Relaxed structures from a DFT study of interstitial O in amorphous In-Ga-Zn oxide (In:Ga:Zn = 1:1:2)

They can include metastable forms and reference structures, such as a clean host or a free molecule. Learned potentials proposed many of the starting structures, and made any amorphous part.

A periodic cell (Ga18In18O91Zn36), relaxed in r2SCAN:
163
Lattice="12.801 0 0 0 12.801 0 0 0 12.801" pbc="T T T"
O 1.91 3.653 0.112
O 10.504 6.305 0.108
In 4.127 8.618 0.1
Zn 1.406 7.322 0.26
O 3.547 0.53 0.371
Zn 3.396 4.85 0.45
O 8.636 11.564 0.434
O 8.685 2.04 0.612
O 6.022 2.477 0.562
O 10.298 8.959 0.612
O 5.486 10.267 0.653
O 2.207 9.199 0.802
Zn 0.49 2.552 0.877
O 7.482 4.947 0.971
Zn 11.726 5.259 1.174
O 10.989 0.263 1.268
Zn 5.106 1.056 1.434
O 11.694 3.442 1.397
O 0.185 11.044 1.371
Ga 7.491 3.185 1.595
O 0.389 6.449 1.562
Zn 9.575 7.404 1.635
O 7.657 7.79 1.732
Zn 11.381 9.942 1.757
Ga 2.568 0.538 1.929
O 0.832 0.973 1.952
In 10.306 2.067 2.016
O 4.472 4.929 2.04
O 4.863 7.893 1.963
Zn 6.369 9.585 2.229
In 6.24 6.183 2.29
Zn 9.01 11.62 2.287
O 2.991 11.63 2.55
Ga 12.33 12.542 2.546
O 3.604 1.855 2.701
In 1.6 10.074 2.743
O 8.929 3.331 2.859
O 10.675 6.368 2.899
O 5.66 12.709 2.942
O 6.104 3.019 3.094
Ga 4.189 3.489 3.115
Ga 12.432 7.048 3.119
O 12.503 8.909 3.089
O 7.834 10.365 3.227
O 10.778 11.296 3.207
O 8.534 0.376 3.458
O 11.454 1.168 3.711
Ga 4.241 8.326 3.66
Ga 4.383 11.597 3.777
O 5.157 9.919 3.887
O 7.563 5.52 3.974
O 0.531 11.612 4.035
Ga 6.848 0.61 4.14
In 9.681 4.833 4.07
O 2.496 8.662 4.07
O 6.441 2.464 4.412
O 5.083 6.86 4.366
O 11.659 3.963 4.595
O 0.426 6.433 4.622
In 11.877 10.171 4.748
In 10.09 0.054 4.826
O 3.514 4.023 4.755
Ga 8.231 9.774 4.825
Ga 12.34 2.298 4.88
O 9.995 9.147 4.892
O 1.296 1.766 5.051
Zn 6.777 6.723 5.258
O 3.448 12.125 5.266
Zn 7.095 4.03 5.38
Zn 1.584 12.586 5.415
Zn 4.283 5.565 5.626
O 6.211 0.023 5.784
Ga 2.453 2.958 5.848
O 10.208 6.164 5.808
In 1.549 7.73 5.77
O 7.751 8.216 5.841
O 8.903 3.71 5.903
In 12.304 5.262 6.109
Ga 9.645 7.828 6.093
O 11.038 11.539 6.147
O 0.196 9.221 6.2
O 8.893 0.679 6.373
O 11.575 1.721 6.484
O 6.091 5.308 6.532
O 8.044 10.66 6.54
Zn 4.389 0.28 6.589
O 3.127 6.678 6.681
O 3.692 2.142 6.92
O 1.225 3.944 6.891
Zn 9.745 2.319 6.999
Ga 7.525 12.46 6.98
Zn 9.477 4.982 7.236
O 0.395 6.666 7.436
Zn 6.898 9.28 7.434
Zn 9.916 10.475 7.374
O 1.034 12.247 7.401
Zn 11.876 12.778 7.499
Zn 0.905 10.367 7.559
O 10.11 8.511 7.738
O 11.253 4.374 7.758
Zn 12.629 2.844 7.957
Zn 3.772 7.873 8.042
Zn 1.869 5.401 8.129
Zn 6.611 5.994 8.277
Zn 11.973 7.874 8.273
O 5.157 9.328 8.295
O 2.484 9.444 8.251
O 4.386 12.703 8.473
O 8.436 5.438 8.728
O 7.338 7.946 8.752
O 10.516 11.598 8.825
O 7.489 12.436 8.774
O 9.496 2.141 8.933
In 3.813 2.227 8.947
O 12.376 1.128 9.037
O 12.687 9.517 9.114
In 3.799 10.809 9.241
Zn 1.15 0.048 9.419
Zn 9.209 0.208 9.422
O 2.527 6.774 9.382
O 2.885 4.133 9.567
Zn 11.47 5.09 9.646
O 5.207 6.359 9.59
In 9.161 7.499 9.616
Zn 8.572 3.663 9.659
O 0.002 3.727 9.811
Zn 5.997 0.203 9.867
O 11.18 6.925 9.89
In 1.696 8.54 10.048
Ga 11.34 10.442 10.013
O 5.479 2.081 10.13
O 2.459 1.306 10.237
In 5.808 8.461 10.19
In 11.196 2.248 10.467
Ga 3.615 5.681 10.513
O 1.976 11.409 10.613
O 10.086 9.239 10.67
O 3.704 9.073 10.785
O 10.182 4.07 10.859
O 4.892 11.614 10.866
In 1.52 3.028 11.013
O 7.344 4.032 11.105
O 9.929 0.596 11.221
Zn 6.314 5.764 11.319
O 8.168 6.799 11.358
O 7.264 9.712 11.373
O 12.031 11.243 11.487
Zn 3.318 12.712 11.454
Ga 5.833 3.046 11.639
O 6.932 0.081 11.725
O 4.696 4.547 11.696
O 0.391 8.422 11.71
Zn 11.238 7.833 11.816
O 12.698 1.728 11.887
O 5.685 7.472 12.072
Ga 6.277 11.177 12.088
O 2.948 6.51 12.189
Zn 9.202 10.095 12.164
Zn 11.647 0.112 12.304
In 8.976 5.043 12.259
In 0.983 10.464 12.308
Ga 8.549 0.476 12.473
Zn 7.414 8.127 12.664

A periodic cell (Ga18In18O91Zn36), relaxed in HSE06:
163
Lattice="12.801 0 0 0 12.801 0 0 0 12.801" pbc="T T T"
O 1.918 3.635 0.095
O 10.489 6.289 0.1
In 4.138 8.641 0.1
Zn 1.418 7.329 0.254
O 3.55 0.501 0.388
Zn 3.4 4.839 0.439
O 8.67 11.562 0.444
O 8.689 2.009 0.641
O 6.04 2.463 0.558
O 10.304 8.949 0.613
O 5.501 10.26 0.645
O 2.217 9.208 0.789
Zn 0.496 2.544 0.872
O 7.494 4.93 0.973
Zn 11.723 5.264 1.173
O 11.016 0.281 1.27
Zn 5.098 1.064 1.442
O 11.712 3.446 1.405
O 0.192 11.037 1.362
Ga 7.503 3.173 1.598
O 0.378 6.467 1.551
Zn 9.571 7.391 1.626
O 7.648 7.762 1.718
Zn 11.379 9.948 1.757
Ga 2.571 0.535 1.937
O 0.839 0.97 1.958
In 10.33 2.078 2.003
O 4.479 4.923 2.039
O 4.867 7.888 1.95
Zn 6.354 9.573 2.238
In 6.243 6.171 2.279
Zn 8.977 11.607 2.31
Ga 12.334 12.544 2.545
O 2.975 11.63 2.572
O 3.597 1.873 2.686
In 1.592 10.073 2.73
O 8.951 3.326 2.855
O 10.673 6.359 2.897
O 5.639 12.715 2.97
O 6.111 3.005 3.101
Ga 4.195 3.493 3.123
Ga 12.423 7.052 3.108
O 12.496 8.912 3.092
O 7.83 10.32 3.237
O 10.773 11.296 3.2
O 8.509 0.339 3.498
Ga 4.231 8.319 3.639
O 11.445 1.172 3.718
Ga 4.367 11.594 3.791
O 5.13 9.914 3.882
O 7.564 5.514 3.962
O 2.485 8.648 4.03
O 0.524 11.615 4.024
In 9.682 4.825 4.069
Ga 6.829 0.609 4.162
O 5.083 6.866 4.349
O 6.455 2.473 4.389
O 11.655 3.964 4.607
O 0.411 6.431 4.61
In 11.88 10.183 4.739
In 10.091 0.052 4.818
O 3.526 4.016 4.767
Ga 8.238 9.771 4.843
Ga 12.335 2.301 4.883
O 10.001 9.164 4.923
O 1.292 1.778 5.063
Zn 6.777 6.726 5.234
O 3.448 12.133 5.281
Zn 7.097 4.037 5.381
Zn 1.58 12.588 5.414
Zn 4.279 5.586 5.62
In 1.533 7.73 5.731
O 6.214 0.049 5.814
O 10.203 6.17 5.796
O 7.756 8.211 5.843
Ga 2.451 2.964 5.858
O 8.902 3.712 5.906
In 12.302 5.267 6.102
Ga 9.646 7.828 6.098
O 11.043 11.546 6.131
O 0.238 9.251 6.16
O 8.914 0.661 6.376
O 11.581 1.733 6.488
O 6.09 5.324 6.523
O 8.038 10.659 6.546
Zn 4.385 0.285 6.611
O 3.116 6.718 6.652
O 3.674 2.15 6.95
O 1.225 3.96 6.886
Zn 9.743 2.312 6.993
Ga 7.537 12.464 6.985
Zn 9.487 4.988 7.227
O 0.383 6.681 7.411
Zn 6.902 9.274 7.443
Zn 9.931 10.475 7.36
O 1.024 12.241 7.408
Zn 11.88 12.789 7.497
Zn 0.91 10.356 7.564
O 10.109 8.504 7.74
O 11.261 4.395 7.756
Zn 12.622 2.859 7.959
Zn 3.748 7.905 8.021
Zn 1.858 5.428 8.117
Zn 6.615 5.989 8.275
Zn 11.964 7.856 8.299
O 5.16 9.324 8.309
O 2.493 9.474 8.286
O 4.376 12.694 8.491
O 8.44 5.435 8.72
O 7.338 7.944 8.764
O 10.528 11.588 8.822
O 7.498 12.455 8.774
O 9.508 2.147 8.931
O 12.378 1.141 9.04
In 3.813 2.25 8.965
O 12.691 9.501 9.117
In 3.811 10.812 9.262
Zn 1.163 0.06 9.41
Zn 9.225 0.209 9.42
O 2.534 6.79 9.371
O 2.877 4.142 9.572
O 5.212 6.346 9.593
In 9.153 7.505 9.624
Zn 8.576 3.664 9.661
Zn 11.443 5.078 9.658
O 12.795 3.731 9.821
Zn 6 0.206 9.868
O 11.157 6.916 9.898
Ga 11.347 10.433 10.009
O 5.47 2.083 10.139
In 1.715 8.546 10.057
O 2.459 1.326 10.236
In 5.8 8.445 10.186
In 11.197 2.245 10.466
Ga 3.609 5.683 10.508
O 1.979 11.417 10.638
O 10.087 9.237 10.665
O 3.711 9.075 10.794
O 10.174 4.053 10.876
O 4.896 11.62 10.873
In 1.506 3.032 11.008
O 7.344 4.026 11.105
O 9.932 0.605 11.223
Zn 6.303 5.758 11.305
O 8.157 6.789 11.35
O 7.262 9.698 11.374
O 12.031 11.234 11.483
Zn 3.318 12.727 11.456
Ga 5.838 3.046 11.646
O 6.956 0.055 11.722
O 4.699 4.539 11.69
O 0.405 8.43 11.699
Zn 11.235 7.833 11.819
O 12.691 1.734 11.878
O 5.663 7.471 12.057
Ga 6.282 11.165 12.075
In 8.962 5.047 12.249
O 2.934 6.487 12.171
Zn 9.208 10.087 12.168
Zn 11.648 0.109 12.297
In 0.98 10.464 12.304
Ga 8.56 0.462 12.48
Zn 7.39 8.109 12.657

A periodic cell (Ga18In18O91Zn36, charge -1, net moment 1 μB), relaxed in r2SCAN:
163
Lattice="12.801 0 0 0 12.801 0 0 0 12.801" pbc="T T T"
O 1.98 3.578 0.114
O 10.576 6.363 0.064
In 4.139 8.592 0.11
O 2.277 12.551 0.095
Zn 1.405 7.409 0.253
O 8.644 11.622 0.429
O 8.903 2.133 0.488
Zn 3.474 4.755 0.553
O 10.254 8.987 0.631
O 5.488 10.286 0.631
O 6.22 2.621 0.817
O 2.246 9.234 0.827
Zn 0.554 2.554 0.944
O 7.727 5.093 1.02
Zn 11.758 5.297 1.14
O 11.033 0.28 1.265
Zn 5.249 1.045 1.366
O 0.149 11.045 1.441
Ga 7.758 3.299 1.467
O 11.794 3.505 1.507
O 0.408 6.494 1.569
Zn 9.563 7.404 1.621
O 7.64 7.831 1.737
Zn 11.37 9.958 1.746
Ga 2.468 0.42 1.815
In 10.415 2.095 2.019
O 4.858 7.871 1.986
O 4.651 4.743 2.13
O 0.816 1.067 2.181
Zn 6.364 9.589 2.211
O 3.648 1.816 2.281
In 6.261 6.187 2.288
Zn 8.939 11.682 2.305
O 3 11.613 2.58
Ga 12.326 12.539 2.586
In 1.582 10.054 2.76
O 8.948 3.28 2.889
O 10.651 6.364 2.892
O 5.661 12.713 2.894
Ga 12.411 7.048 3.124
O 12.467 8.908 3.107
Ga 4.394 3.254 3.206
O 7.819 10.374 3.21
O 10.718 11.328 3.227
O 8.442 0.458 3.474
Ga 4.237 8.332 3.685
O 11.404 1.164 3.755
Ga 4.401 11.619 3.774
O 7.533 5.509 3.945
O 5.155 9.93 3.888
O 6.068 2.657 3.966
Ga 6.73 0.88 4.054
In 9.648 4.841 4.081
O 2.488 8.659 4.105
O 0.519 11.589 4.069
O 5.05 6.871 4.417
O 11.604 3.955 4.625
O 0.378 6.434 4.644
O 3.46 3.946 4.686
In 10.009 0.039 4.812
Ga 8.19 9.771 4.81
In 11.838 10.169 4.755
Ga 12.314 2.294 4.9
O 9.953 9.139 4.885
O 1.271 1.775 5.092
Zn 6.962 3.902 5.183
O 3.483 12.23 5.242
Zn 6.747 6.656 5.3
Zn 1.587 12.594 5.399
Zn 4.226 5.504 5.579
O 6.224 0.273 5.751
O 10.128 6.15 5.83
In 1.528 7.712 5.8
O 7.705 8.203 5.818
Ga 2.407 2.99 5.876
O 8.768 3.675 5.855
In 12.251 5.263 6.132
Ga 9.597 7.83 6.095
O 11.003 11.539 6.138
O 0.153 9.197 6.205
O 8.951 0.642 6.455
O 11.565 1.748 6.52
O 6.043 5.224 6.496
O 7.973 10.68 6.505
Zn 4.396 0.4 6.576
O 3.086 6.6 6.704
O 1.186 3.977 6.908
Ga 7.48 12.504 6.935
O 3.67 2.226 6.961
Zn 9.721 2.35 6.992
Zn 9.347 4.939 7.22
O 1.012 12.247 7.337
Zn 6.874 9.261 7.417
Zn 9.877 10.507 7.379
O 0.353 6.657 7.458
Zn 0.908 10.368 7.53
Zn 11.858 12.786 7.491
O 11.157 4.353 7.733
O 10.069 8.539 7.728
Zn 12.619 2.845 7.956
Zn 3.725 7.825 8.062
Zn 1.837 5.441 8.19
O 2.493 9.412 8.166
Zn 6.542 5.904 8.268
Zn 11.962 7.915 8.267
O 5.144 9.274 8.283
O 4.434 12.713 8.423
O 8.346 5.362 8.746
O 7.323 7.922 8.736
O 7.477 12.412 8.74
O 10.537 11.606 8.823
O 9.455 2.14 8.935
O 12.402 1.125 9.046
In 3.88 2.358 8.983
O 12.679 9.545 9.085
In 3.84 10.813 9.156
Zn 1.209 0.034 9.335
Zn 9.204 0.201 9.363
O 2.494 6.838 9.465
O 2.858 4.192 9.608
Zn 11.422 5.105 9.586
O 5.191 6.304 9.633
In 9.16 7.566 9.605
Zn 8.453 3.599 9.709
Zn 5.989 0.265 9.798
O 12.788 3.758 9.778
O 11.153 6.947 9.863
O 5.681 2.219 9.957
Ga 11.412 10.511 10.047
In 1.708 8.707 10.069
O 2.473 1.356 10.16
In 5.803 8.409 10.191
O 2.039 11.305 10.331
In 11.172 2.251 10.435
Ga 3.574 5.705 10.597
O 10.138 9.304 10.688
O 10.168 4.078 10.795
O 3.766 9.063 10.805
O 4.952 11.613 10.791
In 1.479 3.022 11.008
O 9.955 0.548 11.174
O 7.334 3.978 11.249
O 8.173 6.841 11.32
Zn 6.283 5.672 11.351
O 7.282 9.718 11.373
Zn 3.39 12.797 11.38
O 12.2 11.338 11.455
Ga 5.771 2.888 11.747
O 0.429 8.53 11.733
O 6.926 0.154 11.768
O 4.684 4.451 11.751
Zn 11.311 7.912 11.8
O 12.639 1.841 11.926
Ga 6.277 11.186 12.045
O 5.704 7.418 12.092
In 9.045 5.126 12.166
Zn 9.196 10.119 12.175
Zn 11.702 0.15 12.301
O 4.684 1.207 12.285
O 2.98 6.462 12.304
In 1.215 10.773 12.387
Ga 8.61 0.522 12.452
Zn 7.425 8.119 12.657

A periodic cell (Ga18In18O91Zn36, charge -1, net moment 1 μB), relaxed in HSE06:
163
Lattice="12.801 0 0 0 12.801 0 0 0 12.801" pbc="T T T"
O 1.978 3.573 0.095
O 10.567 6.347 0.059
In 4.149 8.613 0.109
O 2.272 12.533 0.109
Zn 1.417 7.412 0.252
O 8.681 11.623 0.447
O 8.914 2.104 0.5
Zn 3.472 4.751 0.542
O 10.262 8.977 0.634
O 5.507 10.271 0.628
O 6.248 2.601 0.789
O 2.255 9.243 0.816
Zn 0.557 2.548 0.937
O 7.729 5.074 1.004
Zn 11.762 5.3 1.144
O 11.067 0.293 1.271
Zn 5.277 1.057 1.394
Ga 7.781 3.286 1.45
O 0.151 11.035 1.447
O 11.801 3.504 1.5
O 0.399 6.511 1.567
Zn 9.561 7.39 1.612
O 7.632 7.804 1.725
Ga 2.471 0.412 1.816
Zn 11.36 9.965 1.761
In 10.436 2.098 2.007
O 4.858 7.855 1.971
O 4.659 4.727 2.128
O 0.829 1.068 2.187
Zn 6.357 9.569 2.222
O 3.658 1.811 2.276
In 6.264 6.168 2.273
Zn 8.907 11.675 2.332
O 2.99 11.611 2.596
Ga 12.338 12.543 2.586
In 1.576 10.054 2.751
O 8.969 3.28 2.872
O 10.648 6.356 2.892
O 5.656 12.709 2.921
Ga 12.401 7.055 3.119
O 12.458 8.91 3.117
Ga 4.391 3.249 3.216
O 7.815 10.34 3.229
O 10.711 11.331 3.23
O 8.424 0.438 3.509
Ga 4.225 8.32 3.66
O 11.401 1.171 3.757
Ga 4.389 11.612 3.783
O 7.533 5.502 3.929
O 5.129 9.919 3.878
O 6.062 2.648 3.976
Ga 6.719 0.873 4.083
In 9.651 4.832 4.077
O 2.477 8.643 4.067
O 0.516 11.594 4.061
O 5.044 6.873 4.401
O 11.604 3.959 4.632
O 0.365 6.432 4.635
O 3.468 3.937 4.702
In 10.018 0.041 4.803
Ga 8.2 9.769 4.832
In 11.844 10.181 4.752
Ga 12.312 2.298 4.9
O 9.961 9.153 4.919
O 1.267 1.785 5.103
Zn 6.963 3.909 5.18
Zn 6.746 6.661 5.27
O 3.489 12.233 5.252
Zn 1.59 12.597 5.397
Zn 4.222 5.521 5.575
O 6.229 0.288 5.783
O 8.77 3.673 5.847
O 10.124 6.155 5.815
In 1.514 7.71 5.765
O 7.712 8.197 5.823
Ga 2.406 2.99 5.889
In 12.251 5.266 6.127
Ga 9.599 7.829 6.103
O 11.007 11.545 6.126
O 0.195 9.222 6.17
O 8.963 0.625 6.447
O 11.566 1.758 6.516
O 6.042 5.242 6.485
O 7.97 10.677 6.516
Zn 4.396 0.396 6.601
O 3.072 6.634 6.681
O 1.187 3.989 6.906
Ga 7.493 12.505 6.943
O 3.652 2.223 6.993
Zn 9.716 2.338 6.983
Zn 9.356 4.942 7.204
O 1.005 12.241 7.337
O 0.341 6.668 7.435
Zn 6.876 9.255 7.426
Zn 9.896 10.506 7.369
Zn 0.919 10.358 7.537
Zn 11.862 12.797 7.484
O 11.163 4.371 7.727
O 10.07 8.533 7.732
Zn 12.61 2.86 7.957
Zn 3.705 7.847 8.053
Zn 1.829 5.465 8.18
O 2.504 9.436 8.2
Zn 6.545 5.9 8.264
Zn 11.957 7.899 8.294
O 5.147 9.273 8.298
O 4.435 12.687 8.439
O 8.345 5.353 8.726
O 7.487 12.432 8.743
O 7.33 7.928 8.753
O 10.551 11.596 8.823
O 9.47 2.144 8.93
O 12.398 1.138 9.043
In 3.871 2.383 9.002
O 12.684 9.531 9.088
In 3.847 10.812 9.183
Zn 1.218 0.048 9.312
Zn 9.223 0.2 9.362
O 2.494 6.852 9.459
O 2.855 4.204 9.615
Zn 11.401 5.095 9.592
O 5.191 6.302 9.629
In 9.158 7.592 9.62
Zn 8.468 3.607 9.698
Zn 5.99 0.259 9.807
O 12.782 3.763 9.786
O 11.129 6.94 9.87
O 5.654 2.21 9.981
Ga 11.424 10.504 10.047
O 2.462 1.375 10.149
In 1.72 8.716 10.08
In 5.797 8.403 10.186
O 2.034 11.31 10.34
In 11.174 2.249 10.432
Ga 3.57 5.715 10.593
O 10.143 9.307 10.688
O 10.164 4.065 10.808
O 3.772 9.068 10.81
O 4.939 11.629 10.819
In 1.465 3.026 11.004
O 9.959 0.556 11.174
O 7.341 3.985 11.234
Zn 6.281 5.679 11.334
O 8.17 6.839 11.314
O 7.283 9.715 11.376
Zn 3.347 12.784 11.365
O 12.198 11.324 11.464
Ga 5.791 2.915 11.742
O 4.694 4.459 11.748
O 0.44 8.524 11.724
O 6.933 0.136 11.784
Zn 11.312 7.913 11.81
O 12.637 1.842 11.911
Ga 6.283 11.182 12.042
O 5.688 7.427 12.072
In 9.039 5.134 12.152
Zn 9.205 10.118 12.185
Zn 11.701 0.151 12.293
O 4.616 1.248 12.306
O 2.975 6.453 12.292
Ga 8.611 0.504 12.449
In 1.209 10.778 12.394
Zn 7.404 8.113 12.65

A periodic cell (Ga18In18O91Zn36, charge -2), relaxed in r2SCAN:
163
Lattice="12.801 0 0 0 12.801 0 0 0 12.801" pbc="T T T"
O 1.906 3.687 0.104
O 10.586 6.344 0.052
In 4.145 8.577 0.099
O 2.263 12.55 0.07
Zn 1.404 7.414 0.25
O 8.693 11.604 0.449
O 8.926 2.112 0.485
Zn 3.47 4.758 0.553
O 10.264 8.965 0.631
O 5.519 10.272 0.598
O 2.256 9.236 0.823
Zn 0.565 2.568 0.946
O 6.237 2.652 0.887
O 7.795 5.096 1.058
Zn 11.779 5.295 1.127
O 11.055 0.275 1.264
Zn 5.171 1.095 1.296
O 0.149 11.037 1.44
Ga 7.79 3.287 1.475
O 11.802 3.51 1.524
O 0.406 6.508 1.575
Zn 9.565 7.375 1.61
O 7.647 7.824 1.73
Zn 11.368 9.958 1.74
Ga 2.472 0.435 1.785
In 10.434 2.087 2.012
O 4.873 7.874 1.987
O 4.641 4.764 2.141
O 0.815 1.07 2.169
Zn 6.358 9.591 2.198
In 6.275 6.176 2.274
Zn 8.93 11.67 2.319
O 3.604 1.83 2.354
O 2.986 11.622 2.562
Ga 12.338 12.536 2.583
In 1.583 10.054 2.754
O 5.635 12.743 2.846
O 8.97 3.257 2.907
O 10.649 6.361 2.902
Ga 12.405 7.05 3.13
O 12.464 8.909 3.109
Ga 4.396 3.262 3.213
O 7.811 10.357 3.213
O 10.715 11.324 3.232
O 8.427 0.443 3.473
Ga 4.239 8.342 3.68
Ga 4.394 11.646 3.745
O 11.408 1.158 3.76
O 7.531 5.503 3.948
O 5.141 9.951 3.864
Ga 6.706 0.882 4.022
O 6.054 2.661 4.002
In 9.648 4.833 4.086
O 2.486 8.654 4.099
O 0.518 11.591 4.068
O 5.043 6.893 4.439
O 11.606 3.954 4.633
O 3.454 3.966 4.694
O 0.375 6.438 4.652
In 10.001 0.039 4.806
Ga 8.194 9.761 4.811
In 11.837 10.171 4.755
Ga 12.308 2.291 4.91
O 9.957 9.128 4.886
O 1.265 1.778 5.098
Zn 6.961 3.896 5.201
O 3.479 12.231 5.228
Zn 6.745 6.653 5.298
Zn 1.588 12.598 5.395
Zn 4.222 5.514 5.587
O 6.213 0.246 5.719
O 10.124 6.141 5.843
In 1.536 7.713 5.807
O 7.706 8.197 5.82
Ga 2.409 2.992 5.875
O 8.768 3.673 5.865
In 12.254 5.258 6.141
Ga 9.596 7.823 6.099
O 10.994 11.538 6.139
O 0.16 9.198 6.196
O 8.937 0.65 6.437
O 11.559 1.745 6.529
O 6.041 5.224 6.497
O 7.978 10.676 6.497
Zn 4.394 0.385 6.574
O 3.086 6.601 6.722
O 1.186 3.976 6.913
Ga 7.47 12.505 6.916
O 3.666 2.215 6.953
Zn 9.713 2.341 7.01
Zn 9.345 4.929 7.24
O 1.007 12.242 7.328
Zn 6.876 9.266 7.422
Zn 9.872 10.505 7.383
O 0.355 6.653 7.46
Zn 0.92 10.363 7.526
Zn 11.854 12.778 7.495
O 11.157 4.343 7.738
O 10.068 8.536 7.729
Zn 12.63 2.834 7.964
Zn 3.734 7.824 8.088
O 2.509 9.41 8.146
Zn 1.841 5.442 8.205
Zn 6.539 5.891 8.271
Zn 11.96 7.901 8.273
O 5.157 9.293 8.296
O 4.439 12.715 8.423
O 7.333 7.908 8.721
O 7.464 12.401 8.714
O 8.328 5.324 8.761
O 10.526 11.599 8.829
O 9.434 2.122 8.946
O 12.404 1.108 9.048
In 3.889 2.339 8.978
O 12.662 9.538 9.066
In 3.846 10.831 9.197
Zn 1.212 0.002 9.343
Zn 9.175 0.181 9.392
O 2.479 6.851 9.485
O 2.859 4.195 9.607
Zn 11.417 5.085 9.595
O 5.177 6.321 9.613
In 9.161 7.565 9.61
Zn 8.401 3.554 9.736
Zn 6.016 0.305 9.827
O 12.791 3.745 9.782
O 5.713 2.265 9.903
O 11.149 6.93 9.858
Ga 11.413 10.507 10.047
O 2.45 1.341 10.125
In 1.709 8.751 10.063
In 5.818 8.403 10.188
O 1.976 11.204 10.293
In 11.179 2.239 10.434
Ga 3.569 5.715 10.606
O 10.143 9.293 10.687
O 10.16 4.057 10.79
O 3.794 9.071 10.796
O 4.931 11.667 10.825
In 1.501 3.013 11.012
O 10.009 0.536 11.17
O 7.313 3.96 11.288
Zn 6.278 5.652 11.346
O 8.181 6.833 11.319
O 7.293 9.699 11.351
Zn 3.481 0.145 11.457
O 12.192 11.313 11.471
O 7.07 0.07 11.634
O 4.672 4.49 11.746
O 0.429 8.519 11.725
Ga 5.688 2.846 11.777
Zn 11.32 7.904 11.803
O 12.656 1.843 11.93
Ga 6.303 11.194 12.014
O 5.717 7.404 12.088
In 9.042 5.109 12.158
Zn 9.206 10.108 12.178
Zn 11.741 0.147 12.302
O 4.547 1.457 12.316
O 2.996 6.503 12.318
Ga 8.655 0.494 12.442
In 1.234 10.78 12.379
Zn 7.429 8.118 12.652
